Relaxed point defects in GaAlO3 (Pna21)

Each is one defect in a periodic cell, named by the atoms that it adds and removes. Nearby atoms may have rearranged, and its site needn't be the most stable one. Unless it was free, the lattice is the bulk crystal's, which may come from another functional.

One interstitial Ne atom (Al16Ga16NeO48), loosely relaxed in r2SCAN:
81
Lattice="0 -9.7761 0 10.0284 0 0 5.0142 -4.8881 7.1837" pbc="T T T"
Ga 2.736 -4.873 0.84
Ga 7.659 -9.924 0.87
Ga 2.745 -9.826 0.904
Ga 5.146 -7.294 0.869
Ga 7.686 -4.885 0.879
Ga 5.218 -2.405 0.88
Ga 10.212 -2.441 0.857
O 9.633 -9.264 1.133
O 4.803 -9.153 1.108
O 2.468 -8.02 1.087
Ga 9.112 -7.564 1.11
Ne 0.789 -6.711 1.098
O 9.658 -4.324 1.099
O 4.648 -4.236 1.121
O 2.116 -3.063 1.114
O 7.149 -3.072 1.102
O 7.252 -7.997 1.199
O 6.875 -10.581 2.466
O 1.872 -10.543 2.505
O 4.414 -6.56 2.503
O 1.949 -5.601 2.513
O 6.846 -5.65 2.497
O 4.366 -1.677 2.46
O 9.41 -1.705 2.484
O 9.203 -6.531 2.646
Al 5.171 -9.795 2.843
Al 2.664 -7.348 2.785
Al 5.147 -4.877 2.842
Al 2.641 -2.443 2.836
Al 7.656 -2.435 2.846
Al 10.155 -9.803 2.879
Al 10.148 -4.891 2.869
Al 7.516 -7.293 3.079
O 11.204 -8.288 3.441
O 3.711 -8.792 3.47
O 8.683 -8.812 3.528
O 3.724 -3.888 3.519
O 8.711 -3.909 3.475
O 6.221 -3.42 3.478
O 11.224 -3.428 3.506
O 6.183 -8.347 3.583
Ga 9.839 -12.252 4.449
Ga 12.389 -9.729 4.413
Ga 12.39 -4.877 4.44
Ga 4.872 -12.272 4.479
Ga 4.812 -7.351 4.486
Ga 9.839 -7.396 4.499
Ga 7.34 -4.799 4.496
O 5.357 -10.434 4.639
O 7.962 -11.597 4.68
O 12.936 -11.574 4.653
O 10.463 -10.409 4.703
Ga 7.326 -9.779 4.683
O 12.955 -6.706 4.692
O 5.414 -5.516 4.709
O 10.444 -5.54 4.691
O 7.872 -6.645 4.778
O 8.231 -13.885 6.049
O 13.182 -13.87 6.107
O 5.704 -12.999 6.064
O 10.689 -12.976 6.071
O 13.21 -9.021 6.063
O 8.333 -8.846 6.062
O 5.664 -8.07 6.1
O 10.75 -8.11 6.071
Al 12.349 -12.179 6.271
Al 4.935 -9.783 6.389
Al 9.959 -9.755 6.426
Al 12.443 -7.35 6.395
Al 4.946 -4.876 6.424
Al 9.935 -4.885 6.416
Al 7.412 -12.229 6.471
Al 7.419 -7.284 6.465
O 6.599 -10.487 6.682
O 8.899 -11.189 7.05
O 13.82 -11.23 7.005
O 11.368 -5.903 7.03
O 11.369 -10.78 7.103
O 13.871 -6.366 7.065
O 8.875 -6.32 7.106
O 6.362 -5.85 7.107

One interstitial Ne atom (Al16Ga16NeO48, charge +2), loosely relaxed in r2SCAN:
81
Lattice="0 -9.7761 0 10.0284 0 0 5.0142 -4.8881 7.1837" pbc="T T T"
Ga 5.353 -7.359 0.644
Ga 7.732 -4.848 0.693
Ga 2.592 -4.847 0.843
Ga 2.63 -9.786 0.877
Ga 7.68 -9.836 0.871
Ga 10.143 -7.347 0.851
Ga 5.147 -2.382 0.863
Ga 10.159 -2.418 0.872
O 9.577 -9.18 1.116
O 4.594 -9.073 1.114
O 7.17 -7.994 1.069
O 9.597 -4.268 1.103
O 4.497 -4.199 1.128
O 7.061 -3.093 1.112
O 2.037 -3.036 1.118
O 2.004 -7.973 1.169
O 5.762 -6.08 2.196
Ne 3.855 -6.627 2.326
O 7.156 -5.723 2.379
O 4.34 -11.432 2.502
O 1.816 -10.52 2.499
O 6.838 -10.544 2.493
O 9.398 -6.63 2.503
O 1.805 -5.656 2.498
O 9.328 -1.708 2.478
Al 5.088 -9.73 2.819
Al 7.667 -7.459 2.824
Al 10.085 -4.908 2.836
Al 2.562 -2.416 2.835
Al 7.613 -2.448 2.827
Al 10.067 -9.825 2.853
Al 2.253 -7.419 2.941
Al 5.035 -4.585 2.871
O 8.633 -8.846 3.518
O 3.618 -8.705 3.476
O 6.126 -8.282 3.493
O 3.592 -3.86 3.513
O 8.641 -3.943 3.509
O 6.186 -3.411 3.519
O 11.154 -3.43 3.492
O 11.052 -8.402 3.609
Ga 9.799 -12.268 4.453
Ga 4.81 -12.173 4.497
Ga 7.293 -9.783 4.479
Ga 12.306 -9.773 4.474
Ga 9.736 -7.366 4.546
Ga 12.266 -4.838 4.476
Ga 4.789 -7.418 4.607
O 5.332 -5.533 4.635
Ga 7.313 -4.849 4.566
O 7.889 -11.6 4.727
O 12.923 -11.571 4.679
O 10.365 -10.457 4.701
O 5.381 -10.366 4.701
O 7.859 -6.7 4.71
O 12.862 -6.688 4.655
O 10.367 -5.54 4.715
O 13.183 -8.967 6.045
O 8.147 -13.871 6.13
O 5.637 -12.994 6.073
O 10.687 -13.015 6.054
O 8.127 -9.012 6.098
O 5.654 -8.113 6.127
O 10.624 -8.095 6.121
O 13.166 -4.135 6.053
Al 12.472 -12.225 6.369
Al 4.915 -9.79 6.433
Al 9.871 -9.785 6.423
Al 7.368 -7.314 6.448
Al 12.355 -7.307 6.414
Al 4.846 -4.893 6.41
Al 9.873 -4.899 6.432
Al 7.392 -12.199 6.459
O 13.88 -11.24 7.031
O 11.405 -10.721 6.957
O 13.824 -6.378 7.049
O 6.337 -10.763 7.077
O 8.799 -6.323 7.097
O 11.315 -5.86 7.086
O 6.298 -5.846 7.051
O 8.869 -11.26 7.157

One interstitial Ne atom (Al16Ga16NeO48, charge +4), loosely relaxed in r2SCAN:
81
Lattice="0 -9.7761 0 10.0284 0 0 5.0142 -4.8881 7.1837" pbc="T T T"
Ga 7.67 -9.857 0.887
Ga 2.649 -9.84 0.911
Ga 10.128 -2.4 0.878
O 2.099 -7.855 1.008
Ga 10.123 -7.435 0.98
Ga 7.696 -4.886 1.018
Ga 5.201 -2.382 0.959
O 9.592 -9.202 1.122
O 7.166 -7.997 1.094
O 9.577 -4.241 1.086
O 7.129 -3.056 1.132
O 4.573 -9.248 1.151
O 4.831 -4.22 1.197
O 2.094 -3.082 1.153
Ga 5.339 -7.474 1.33
Ga 2.992 -4.706 1.518
O 4.18 -6.408 2.336
O 1.692 -5.706 2.416
O 9.34 -11.458 2.517
O 6.816 -10.566 2.538
O 1.832 -10.525 2.531
O 9.303 -6.585 2.516
O 4.344 -11.482 2.599
O 6.834 -5.71 2.553
Al 2.54 -7.313 2.832
Al 10.097 -4.905 2.845
Al 7.585 -2.504 2.842
Al 5.04 -9.795 2.87
Al 10.103 -9.774 2.851
Al 7.641 -7.378 2.898
Al 5.185 -4.863 2.93
Al 2.591 -2.402 2.907
O 6.023 -8.192 3.32
O 11.132 -8.294 3.435
O 3.566 -4.023 3.362
O 8.632 -8.852 3.485
O 3.634 -8.751 3.485
O 8.648 -3.954 3.464
O 11.195 -3.433 3.546
O 6.158 -3.425 3.566
Ga 9.812 -12.2 4.305
Ga 7.304 -9.879 4.334
Ga 12.301 -9.738 4.409
Ga 7.341 -4.981 4.441
Ga 4.862 -12.176 4.523
Ga 9.816 -7.376 4.493
Ga 4.748 -7.341 4.522
Ga 12.293 -4.857 4.531
O 7.919 -11.656 4.741
O 12.971 -11.583 4.735
O 10.438 -10.417 4.738
O 12.878 -6.674 4.677
O 5.367 -5.529 4.717
O 10.387 -5.53 4.732
O 5.428 -10.338 4.784
O 7.88 -6.814 4.76
O 10.427 -12.967 6.049
O 7.953 -9.043 5.959
O 13.055 -8.97 6.022
O 13.141 -13.847 6.067
O 5.693 -12.924 6.132
O 5.565 -8.068 6.093
O 10.614 -8.105 6.083
O 8.111 -4.352 6.063
Al 4.634 -9.619 6.344
Al 7.556 -12.486 6.35
Al 12.346 -7.313 6.42
Al 4.868 -4.884 6.434
Al 12.541 -12.146 6.488
Al 10.16 -9.812 6.503
Al 7.316 -7.323 6.517
Al 9.815 -5.028 6.456
O 9.469 -12.117 6.808
O 8.356 -10.159 6.825
O 14.009 -11.214 7.091
O 11.494 -10.78 7.146
Ne 6.253 -10.489 7.141
O 13.796 -6.333 7.076
O 6.277 -5.883 7.143
O 11.308 -5.873 7.106
O 8.804 -6.442 7.163

One interstitial Ne atom (Al16Ga16NeO48, charge -2), loosely relaxed in r2SCAN:
81
Lattice="0 -9.7761 0 10.0284 0 0 5.0142 -4.8881 7.1837" pbc="T T T"
Ga 2.7 -4.901 0.835
Ga 7.481 -9.726 0.935
Ga 4.997 -7.366 0.896
Ga 7.674 -4.924 0.891
Ga 5.24 -2.432 0.878
Ga 10.208 -2.429 0.863
Ga 2.991 -9.972 1.005
O 9.243 -9.38 1.14
O 4.891 -9.299 1.119
Ne 1.191 -9.053 1.108
O 2.903 -7.939 1.097
O 7.031 -7.868 1.135
Ga 10.09 -7.103 1.068
O 9.635 -4.272 1.12
O 4.635 -4.228 1.122
O 2.118 -3.091 1.13
O 7.138 -3.082 1.102
O 4.3 -1.658 2.412
O 1.871 -10.606 2.541
O 6.829 -10.598 2.513
O 4.403 -6.52 2.54
O 1.878 -5.611 2.483
O 6.824 -5.607 2.51
O 9.379 -1.746 2.513
O 9.175 -6.427 2.718
Al 10.009 -9.805 2.848
Al 2.64 -7.319 2.791
Al 5.138 -4.866 2.84
Al 5.16 -9.825 2.9
Al 7.548 -7.297 2.898
Al 10.115 -4.861 2.878
Al 2.619 -2.48 2.865
Al 7.628 -2.445 2.86
O 11.189 -8.325 3.421
O 3.702 -8.817 3.463
O 8.645 -8.788 3.549
O 6.177 -8.345 3.531
O 3.7 -3.895 3.503
O 8.67 -3.894 3.526
O 6.16 -3.388 3.473
O 11.198 -3.431 3.522
Ga 12.351 -9.765 4.413
Ga 9.814 -7.356 4.432
Ga 12.369 -4.871 4.449
Ga 9.822 -12.244 4.485
Ga 4.818 -7.354 4.492
Ga 7.299 -4.837 4.53
Ga 4.82 -12.318 4.573
Ga 7.307 -9.748 4.624
O 12.914 -6.714 4.64
O 7.911 -11.591 4.714
O 12.925 -11.609 4.711
O 5.348 -10.47 4.674
O 10.409 -10.403 4.674
O 5.382 -5.519 4.722
O 10.452 -5.52 4.707
O 7.833 -6.68 4.754
O 13.208 -8.999 6.013
O 5.711 -8.167 6.039
O 10.721 -8.092 6.033
O 13.137 -13.883 6.06
O 5.727 -13.099 6.051
O 10.655 -12.971 6.099
O 8.263 -8.911 6.087
O 8.232 -4.143 6.077
Al 4.888 -9.788 6.407
Al 9.955 -9.737 6.407
Al 12.452 -7.357 6.378
Al 7.396 -7.324 6.435
Al 9.955 -4.906 6.385
Al 7.416 -12.233 6.514
Al 12.374 -12.183 6.456
Al 4.823 -4.937 6.486
O 6.477 -10.612 6.857
O 13.938 -6.509 6.928
O 8.909 -11.128 6.999
O 11.367 -10.691 7.04
O 8.911 -6.39 7.045
O 11.413 -5.91 7.03
O 13.802 -11.167 7.061
O 6.37 -5.943 7.097

One interstitial Ne atom (Al16Ga16NeO48, charge -1, atomic moments summing to 0.8 μB), loosely relaxed in r2SCAN:
81
Lattice="0 -9.7761 0 10.0284 0 0 5.0142 -4.8881 7.1837" pbc="T T T"
Ga 2.69 -4.927 0.842
Ga 5.198 -2.446 0.824
Ga 2.487 -9.956 0.919
Ga 7.51 -9.765 0.881
Ga 10.009 -7.393 0.887
Ga 7.733 -4.924 0.863
Ga 10.17 -2.45 0.859
Ga 5.49 -7.167 0.975
O 9.526 -9.255 1.107
O 5.399 -9.21 1.089
Ne 3.702 -8.109 1.108
O 1.73 -7.88 1.116
O 7.374 -7.832 1.102
O 4.62 -4.261 1.112
O 9.626 -4.281 1.098
O 2.098 -3.089 1.091
O 7.136 -3.125 1.102
O 6.835 -5.687 2.426
O 6.931 -10.608 2.534
O 9.366 -6.553 2.508
O 4.395 -6.534 2.519
O 1.864 -5.634 2.485
O 9.36 -1.751 2.498
O 4.379 -1.713 2.463
O 11.748 -10.651 2.587
Al 5.18 -9.81 2.794
Al 2.523 -7.329 2.839
Al 5.135 -4.872 2.845
Al 10.142 -4.904 2.838
Al 2.611 -2.481 2.828
Al 7.653 -2.494 2.826
Al 10.075 -9.825 2.853
Al 7.673 -7.311 2.881
O 3.689 -8.815 3.396
O 8.706 -8.788 3.516
O 6.228 -8.313 3.472
O 11.187 -8.349 3.526
O 8.685 -3.96 3.498
O 3.684 -3.918 3.493
O 6.211 -3.45 3.491
O 11.2 -3.455 3.492
Ga 4.842 -12.256 4.425
Ga 12.35 -9.771 4.402
Ga 4.836 -7.367 4.407
Ga 12.342 -4.884 4.448
Ga 9.835 -12.276 4.479
Ga 7.348 -9.781 4.462
Ga 9.848 -7.376 4.518
O 5.411 -10.42 4.641
Ga 7.331 -4.83 4.554
O 7.912 -11.618 4.719
O 12.947 -11.602 4.67
O 10.387 -10.442 4.708
O 7.901 -6.675 4.69
O 12.928 -6.727 4.655
O 5.413 -5.525 4.692
O 10.428 -5.537 4.704
O 5.596 -13.018 6.042
O 8.193 -8.988 6.042
O 13.207 -9.033 6.013
O 5.67 -8.13 6.023
O 8.169 -13.861 6.124
O 10.712 -12.981 6.054
O 10.701 -8.168 6.072
O 13.141 -4.156 6.072
Al 12.449 -12.218 6.358
Al 4.922 -9.783 6.37
Al 9.898 -9.801 6.407
Al 7.396 -7.356 6.399
Al 12.448 -7.388 6.39
Al 4.822 -4.939 6.423
Al 7.329 -12.193 6.452
Al 9.957 -4.895 6.488
O 13.897 -11.217 7.014
O 6.381 -10.673 6.975
O 11.402 -10.733 7.032
O 8.889 -6.405 7.003
O 13.866 -6.434 7.029
O 11.407 -6.001 6.989
O 6.269 -5.944 7.033
O 8.872 -11.2 7.089

One interstitial Ne atom (Al16Ga16NeO48, charge +1, atomic moments summing to 0.9 μB), loosely relaxed in r2SCAN:
81
Lattice="0 -9.7761 0 10.0284 0 0 5.0142 -4.8881 7.1837" pbc="T T T"
Ga 2.773 -9.616 0.394
Ga 7.715 -9.774 0.909
Ga 5.208 -7.285 0.869
Ga 10.207 -7.294 0.859
Ga 2.712 -4.943 0.896
Ga 7.711 -4.876 0.888
Ga 5.182 -2.393 0.912
Ga 10.263 -2.384 0.889
O 4.621 -9.109 1.093
O 9.624 -9.122 1.118
O 2.116 -7.952 1.066
O 7.124 -7.939 1.114
O 4.629 -4.24 1.11
O 9.658 -4.213 1.141
O 2.192 -3.124 1.079
O 7.088 -3.048 1.134
Ne 2.708 -9.939 2.342
O 11.161 -11.141 2.359
O 4.344 -11.46 2.515
O 9.148 -11.374 2.55
O 6.832 -10.515 2.501
O 4.373 -6.552 2.478
O 9.406 -6.572 2.492
O 1.874 -5.678 2.5
O 6.883 -5.633 2.488
Al 7.638 -7.309 2.834
Al 5.12 -4.88 2.836
Al 10.146 -4.897 2.844
Al 10.021 -9.765 2.871
Al 5.132 -9.735 2.87
Al 2.66 -7.327 2.857
Al 2.562 -2.572 2.852
Al 7.553 -2.452 2.867
O 8.684 -8.75 3.504
O 11.258 -8.422 3.463
O 6.212 -8.283 3.506
O 3.676 -3.912 3.512
O 8.692 -3.894 3.472
O 6.162 -3.424 3.51
O 11.186 -3.503 3.553
O 3.749 -8.721 3.664
Ga 7.334 -4.872 4.4
Ga 9.811 -12.261 4.496
Ga 4.809 -12.209 4.455
Ga 7.326 -9.718 4.466
Ga 9.861 -7.373 4.451
Ga 4.865 -7.342 4.51
Ga 12.364 -4.882 4.484
O 12.87 -11.501 4.646
O 7.879 -11.551 4.706
O 5.412 -10.392 4.728
O 10.384 -10.411 4.72
Ga 12.292 -9.635 4.723
O 7.929 -6.676 4.695
O 12.926 -6.683 4.74
O 10.439 -5.555 4.701
O 5.408 -5.511 4.697
O 8.235 -13.796 5.949
O 10.731 -8.116 6.038
O 13.191 -13.864 6.078
O 5.666 -12.96 6.083
O 10.702 -12.97 6.092
O 8.196 -8.997 6.053
O 5.693 -8.069 6.115
O 13.221 -8.952 6.202
Al 12.422 -12.192 6.427
Al 7.375 -12.11 6.381
Al 9.896 -9.76 6.442
Al 7.444 -7.344 6.42
Al 4.892 -4.861 6.42
Al 10.032 -4.891 6.385
Al 4.924 -9.743 6.46
Al 12.446 -7.279 6.484
O 8.901 -6.319 7.031
O 6.408 -5.809 7.019
O 8.852 -11.224 7.083
O 13.868 -11.213 7.076
O 6.342 -10.72 7.1
O 11.372 -10.717 7.07
O 13.912 -6.326 7.116
O 11.398 -5.849 7.101

One interstitial Ne atom (Al16Ga16NeO48, charge +3, atomic moments summing to 0.9 μB), loosely relaxed in r2SCAN:
81
Lattice="0 -9.7761 0 10.0284 0 0 5.0142 -4.8881 7.1837" pbc="T T T"
O 2.939 -6.022 0.045
Ne 1.105 -5.34 0.042
Ga 2.667 -9.853 0.88
Ga 7.688 -9.856 0.916
Ga 5.198 -2.392 0.91
Ga 10.147 -2.409 0.891
Ga 5.346 -7.362 1.035
Ga 10.075 -7.446 0.984
Ga 7.661 -4.891 0.976
O 9.589 -9.227 1.138
O 4.593 -9.135 1.116
O 2.027 -7.976 1.054
O 7.184 -7.993 1.125
O 4.715 -4.278 1.083
O 9.507 -4.217 1.113
O 2.099 -3.095 1.128
O 7.074 -3.062 1.14
Ga 2.941 -4.725 1.554
O 4.27 -6.496 2.392
O 11.701 -5.75 2.42
O 9.356 -11.48 2.528
O 6.839 -10.557 2.541
O 1.847 -10.534 2.508
O 9.3 -6.59 2.521
O 6.839 -5.7 2.54
O 4.361 -11.465 2.554
Al 5.1 -9.76 2.832
Al 2.559 -7.345 2.832
Al 10.079 -4.899 2.849
Al 10.111 -9.814 2.868
Al 7.624 -7.381 2.889
Al 5.182 -4.894 2.899
Al 7.615 -2.479 2.862
Al 2.589 -2.395 2.885
O 3.569 -4.033 3.339
O 6.122 -8.277 3.45
O 3.669 -8.775 3.494
O 8.672 -8.838 3.519
O 11.162 -8.319 3.463
O 8.658 -3.943 3.51
O 6.149 -3.434 3.545
O 11.199 -3.449 3.483
Ga 7.323 -9.82 4.42
Ga 12.313 -9.75 4.394
Ga 9.862 -12.272 4.475
Ga 4.852 -12.183 4.488
Ga 9.841 -7.352 4.463
Ga 4.791 -7.337 4.478
Ga 7.36 -4.965 4.461
Ga 12.272 -4.831 4.575
O 7.901 -11.646 4.723
O 12.979 -11.599 4.703
O 10.46 -10.428 4.705
O 7.904 -6.782 4.749
O 12.898 -6.665 4.669
O 5.399 -5.523 4.707
O 10.393 -5.529 4.714
O 5.432 -10.378 4.809
O 8.197 -9.073 6.025
O 13.02 -8.974 6.021
O 13.238 -13.875 6.055
O 10.748 -13.039 6.052
O 5.654 -12.925 6.128
O 5.592 -8.1 6.083
O 10.634 -8.055 6.075
O 8.171 -4.237 6.072
Al 7.395 -12.46 6.32
Al 4.589 -9.624 6.301
Al 12.462 -12.22 6.435
Al 10.054 -9.743 6.413
Al 12.359 -7.293 6.408
Al 4.873 -4.917 6.43
Al 9.912 -4.9 6.445
Al 7.376 -7.367 6.48
O 9.205 -11.445 6.847
O 13.961 -11.217 7.081
O 11.446 -10.774 7.123
O 8.825 -6.378 7.147
O 13.815 -6.361 7.081
O 6.302 -5.898 7.109
O 11.342 -5.849 7.104
